Relaxed structures from a DFT study of perovskite SrHfO3; (001) film at +2% biaxial strain

They can include metastable forms, forms that only their symmetry keeps from distorting, and reference structures, such as a clean host or a free molecule. Many lattices were held, and may come from another functional. Learned potentials proposed many of the starting structures, and made any amorphous part.

A crystal, started in the perovskite structure (SrHfO3), loosely relaxed in PBEsol while clamped as a (001) film:
{"group": "P2_1/m", "cell": {"a": 5.76, "b": 8.306, "c": 5.808, "beta": 91.77}, "sites": [["Hf", "2b", 0.5, 0, 0], ["Hf", "2c", 0, 0, 0.5], ["O", "2e", 0.0656, 0.75, 0.5253], ["O", "2e", 0.4332, 0.75, 0.0069], ["O", "4f", 0.2142, 0.0413, 0.7855], ["O", "4f", 0.2854, 0.0301, 0.2852], ["Sr", "2e", 0.0072, 0.25, 0.0271], ["Sr", "2e", 0.4945, 0.25, 0.5287]]}

A crystal, started in the perovskite structure (SrHfO3), loosely relaxed in PBEsol while clamped as a (001) film:
{"group": "C2/m", "cell": {"a": 8.306, "b": 8.038, "c": 5.873, "beta": 135.0}, "sites": [["Hf", "4f", 0.25, 0.25, 0.5], ["O", "4g", 0, 0.2923, 0], ["O", "4h", 0, 0.2929, 0.5], ["O", "4i", 0.1689, 0, 0.4196], ["Sr", "4i", 0.2407, 0.5, 0.9908]]}

A crystal, started in the perovskite structure (SrHfO3), relaxed in PBEsol while clamped as a (001) film:
{"group": "Pnma", "cell": {"a": 5.873, "b": 8.043, "c": 5.873}, "sites": [["Hf", "4a", 0, 0, 0], ["O", "4c", 0.0166, 0.25, 0.9224], ["O", "8d", 0.2253, 0.0399, 0.2743], ["Sr", "4c", 0.0255, 0.75, 0.5067]]}

A crystal, started in the perovskite structure (SrHfO3), relaxed in r2SCAN+rVV10 while clamped as a (001) film:
{"group": "Pnma", "cell": {"a": 5.879, "b": 8.051, "c": 5.879}, "sites": [["Hf", "4a", 0, 0, 0], ["O", "4c", 0.014, 0.25, 0.9254], ["O", "8d", 0.2274, 0.0382, 0.2724], ["Sr", "4c", 0.022, 0.75, 0.5056]]}

A crystal, started in the perovskite structure (SrHfO3), relaxed in LDA while clamped as a (001) film:
{"group": "Pnma", "cell": {"a": 5.823, "b": 7.97, "c": 5.823}, "sites": [["Hf", "4a", 0, 0, 0], ["O", "4c", 0.0186, 0.25, 0.9195], ["O", "8d", 0.2236, 0.0414, 0.276], ["Sr", "4c", 0.0281, 0.75, 0.5071]]}
